Relaxed surfaces of Fe4PdRe3 (P-6m2)

Miller indices refer to the conventional cell with roughly a = 5.5 Å, c = 4.2 Å. A slab's termination, or an adsorbate's site, needn't be the most stable one. Unless it was free, the lattice is the bulk crystal's, which may come from another functional.

A (10-10) slab (16 Fe, 4 Pd and 12 Re atoms), relaxed in r2SCAN with the first 16 atoms held:
32
Lattice="4.2193 0 0 0 5.4159 0 0 0 31.697" pbc="T T F"
Fe 0 0 11.985
Fe 0 2.708 11.953
Re 2.11 1.371 12.694
Re 2.11 4.045 12.694
Fe 0 1.479 14.224
Fe 0 3.937 14.224
Pd 2.11 0 15.019
Re 2.11 2.708 15.051
Fe 0 0 16.646
Fe 0 2.708 16.678
Re 2.11 1.337 17.387
Re 2.11 4.079 17.387
Fe 0 1.229 18.917
Fe 0 4.187 18.917
Re 2.11 0 19.744
Pd 2.11 2.708 19.712
Fe 0 0 7.304
Fe 0 2.708 7.297
Re 2.11 1.299 8.007
Re 2.11 4.117 8.007
Fe 0 1.238 9.545
Fe 0 4.178 9.545
Re 2.11 0 10.343
Pd 2.11 2.708 10.328
Fe 0 0 21.329
Fe 0 2.708 21.34
Re 2.11 1.364 22.107
Re 2.11 4.052 22.107
Fe 0 1.481 23.581
Fe 0 3.934 23.581
Re 2.11 2.708 24.24
Pd 2.11 0 24.474

A (0001) slab (24 Fe, 6 Pd and 18 Re atoms), relaxed in r2SCAN with the first 16 atoms held:
48
Lattice="5.4159 0 0 0 9.3861 0 0 0 25.0683" pbc="T T F"
Fe 2.708 0.037 11.479
Fe 0 0.069 11.479
Fe 1.479 2.308 11.479
Fe 3.937 2.308 11.479
Fe 0 4.73 11.479
Fe 2.708 4.762 11.479
Fe 1.229 7.001 11.479
Fe 4.187 7.001 11.479
Re 1.371 0.778 13.589
Re 4.045 0.778 13.589
Pd 0 3.102 13.589
Re 2.708 3.135 13.589
Re 1.337 5.471 13.589
Re 4.079 5.471 13.589
Re 0 7.828 13.589
Pd 2.708 7.796 13.589
Fe 0 0.062 7.28
Fe 1.439 2.374 7.288
Fe 3.977 2.374 7.288
Fe 2.708 4.755 7.28
Fe 1.269 7.067 7.288
Fe 4.147 7.067 7.288
Fe 2.708 0.011 7.352
Fe 0 4.705 7.352
Re 2.708 3.138 9.311
Re 0 7.831 9.311
Re 1.363 0.772 9.359
Re 4.053 0.772 9.359
Pd 0 3.109 9.398
Re 1.345 5.465 9.359
Re 4.071 5.465 9.359
Pd 2.708 7.802 9.398
Fe 0 0.02 15.663
Fe 2.708 0.007 15.704
Fe 1.442 2.291 15.726
Fe 3.974 2.291 15.726
Fe 0 4.7 15.704
Fe 2.708 4.713 15.663
Fe 1.266 6.984 15.726
Fe 4.15 6.984 15.726
Re 1.37 0.727 17.704
Re 4.046 0.727 17.704
Re 2.708 3.082 17.721
Re 1.338 5.42 17.704
Re 4.078 5.42 17.704
Re 0 7.775 17.721
Pd 0 3.052 18.061
Pd 2.708 7.745 18.061

A (11-20) slab (16 Fe, 4 Pd and 12 Re atoms), relaxed in r2SCAN:
32
Lattice="4.2193 0 0 0 9.3861 0 0 0 25.3173" pbc="T T F"
Fe 0 2.415 7.435
Re 2.11 3.728 7.449
Pd 2.11 6.292 8.529
Re 2.11 1.551 8.633
Fe 0 4.65 8.59
Fe 0 9.36 8.62
Fe 0 2.399 9.926
Re 2.11 3.933 9.926
Fe 0 7.081 10.017
Re 2.11 8.616 9.97
Re 2.11 6.296 11.244
Pd 2.11 1.584 11.343
Fe 0 4.677 11.334
Fe 0 9.318 11.296
Fe 0 7.088 12.514
Re 2.11 8.614 12.635
Re 2.11 3.921 12.682
Fe 0 2.395 12.803
Fe 0 4.625 14.022
Pd 2.11 6.277 13.974
Fe 0 9.37 13.983
Re 2.11 1.603 14.074
Fe 0 2.388 15.3
Re 2.11 3.923 15.347
Fe 0 7.092 15.391
Re 2.11 8.626 15.392
Fe 0 4.667 16.696
Re 2.11 6.244 16.685
Fe 0 9.343 16.728
Pd 2.11 1.599 16.789
Fe 0 7.108 17.883
Re 2.11 8.421 17.869

A (10-11) slab (32 Fe, 8 Pd and 24 Re atoms), relaxed in r2SCAN with the first 24 atoms held:
64
Lattice="6.8655 0 0 2.5931 9.9588 0 0 0 26.0569" pbc="T T F"
Fe 5.952 1.121 10.944
Fe 3.816 6.1 10.944
Fe 4.982 3.513 10.991
Fe 2.846 8.493 10.991
Re 3.601 1.538 11.986
Pd 2.519 4.01 11.968
Re 8.33 6.517 11.986
Pd 7.248 8.989 11.968
Fe 6.921 3.008 12.414
Fe 4.785 7.988 12.414
Fe 1.223 0.594 12.523
Fe 5.952 5.574 12.523
Re 5.71 0.988 13.534
Re 4.655 3.484 13.548
Re 3.574 5.968 13.534
Re 2.519 8.464 13.548
Fe 3.359 0.008 14.081
Fe 2.389 2.401 14.128
Fe 8.088 4.988 14.081
Fe 7.119 7.38 14.128
Re 1.008 0.425 15.123
Pd 6.792 2.897 15.105
Re 5.737 5.405 15.123
Pd 4.655 7.877 15.105
Re 5.073 0.783 7.415
Re 4.013 3.053 7.432
Re 2.937 5.762 7.415
Re 8.743 8.032 7.432
Fe 1.713 2.265 7.857
Fe 7.672 4.67 7.896
Fe 6.442 7.245 7.857
Fe 5.536 9.649 7.896
Pd 0.462 0.157 8.685
Pd 5.191 5.137 8.685
Re 6.145 2.623 8.829
Re 4.009 7.603 8.829
Fe 2.717 4.135 9.312
Fe 7.446 9.114 9.312
Fe 3.778 1.683 9.441
Fe 8.507 6.662 9.441
Re 1.419 2.102 10.395
Re 7.253 4.58 10.387
Re 6.148 7.081 10.395
Re 5.117 9.56 10.387
Fe 4.307 1.843 15.54
Fe 2.171 6.822 15.54
Fe 3.33 4.407 15.587
Fe 8.059 9.387 15.587
Re 7.846 4.845 16.708
Re 5.709 9.824 16.708
Re 2.056 2.311 16.754
Re 6.785 7.29 16.754
Fe 6.416 1.276 17.138
Fe 5.361 3.75 17.11
Fe 4.28 6.255 17.138
Fe 3.225 8.73 17.11
Re 3.126 4.272 18.006
Re 7.855 9.252 18.006
Pd 4.182 1.78 18.34
Pd 2.046 6.759 18.34
Fe 1.379 0.552 18.438
Fe 6.108 5.532 18.438
Fe 7.525 3.148 18.542
Fe 5.389 8.128 18.542

A (0001) slab (48 Fe, 12 Pd and 36 Re atoms, net moment 1.5 μB), relaxed in r2SCAN:
96
Lattice="5.4159 0 0 0 18.7722 0 0 0 27.178" pbc="T T F"
Fe 2.708 4.622 7.243
Fe 1.368 2.352 7.271
Fe 4.047 2.352 7.271
Fe 0 4.629 7.31
Fe 1.211 6.901 7.299
Fe 4.205 6.901 7.299
Fe 2.708 0.312 7.368
Fe 0 0.03 7.452
Pd 0 12.508 9.099
Pd 2.708 17.083 9.058
Pd 2.708 7.903 9.16
Re 2.708 3.081 9.258
Re 1.356 5.473 9.313
Re 4.06 5.473 9.313
Re 0 7.965 9.295
Re 1.352 0.689 9.434
Re 4.064 0.689 9.434
Pd 0 3.087 9.408
Re 0 17.057 9.435
Re 1.369 10.216 9.471
Re 4.047 10.216 9.471
Re 2.708 12.522 9.46
Re 1.354 14.805 9.54
Re 4.062 14.805 9.54
Fe 2.708 4.728 11.408
Fe 0 4.775 11.432
Fe 1.244 7.048 11.371
Fe 4.172 7.048 11.371
Fe 1.483 2.273 11.459
Fe 3.933 2.273 11.459
Fe 2.708 9.495 11.472
Fe 1.447 11.752 11.478
Fe 3.969 11.752 11.478
Fe 1.284 16.379 11.52
Fe 4.132 16.379 11.52
Fe 0 18.743 11.524
Fe 2.708 18.713 11.484
Fe 0 9.504 11.554
Fe 0 14.143 11.561
Fe 2.708 14.14 11.609
Pd 0 3.134 13.539
Re 1.333 5.513 13.489
Re 4.083 5.513 13.489
Re 0 7.848 13.523
Pd 2.708 7.825 13.508
Re 1.386 0.813 13.555
Re 4.03 0.813 13.555
Re 2.708 3.164 13.567
Re 1.386 10.199 13.623
Re 4.03 10.199 13.623
Pd 0 12.52 13.639
Re 2.708 12.551 13.611
Re 1.333 14.899 13.689
Re 4.083 14.899 13.689
Re 0 17.234 13.655
Pd 2.708 17.211 13.67
Fe 0 0.118 15.624
Fe 0 4.757 15.617
Fe 2.708 4.754 15.569
Fe 2.708 0.109 15.706
Fe 1.447 2.366 15.7
Fe 3.969 2.366 15.7
Fe 1.284 6.993 15.658
Fe 4.132 6.993 15.658
Fe 2.708 9.327 15.694
Fe 0 9.357 15.654
Fe 1.483 11.659 15.719
Fe 3.933 11.659 15.719
Fe 0 14.161 15.746
Fe 2.708 14.114 15.77
Fe 1.244 16.434 15.807
Fe 4.172 16.434 15.807
Re 1.354 5.419 17.638
Re 4.062 5.419 17.638
Re 1.369 0.83 17.707
Re 4.047 0.83 17.707
Re 2.708 3.136 17.718
Re 0 7.671 17.743
Re 1.352 10.075 17.744
Re 4.064 10.075 17.744
Pd 0 12.473 17.77
Re 2.708 12.467 17.92
Re 1.356 14.86 17.865
Re 4.06 14.86 17.865
Re 0 17.351 17.883
Pd 2.708 17.289 18.018
Pd 0 3.122 18.079
Pd 2.708 7.697 18.12
Fe 0 9.417 19.726
Fe 2.708 9.698 19.81
Fe 1.368 11.738 19.907
Fe 4.047 11.738 19.907
Fe 0 14.015 19.868
Fe 2.708 14.008 19.935
Fe 1.211 16.287 19.879
Fe 4.205 16.287 19.879
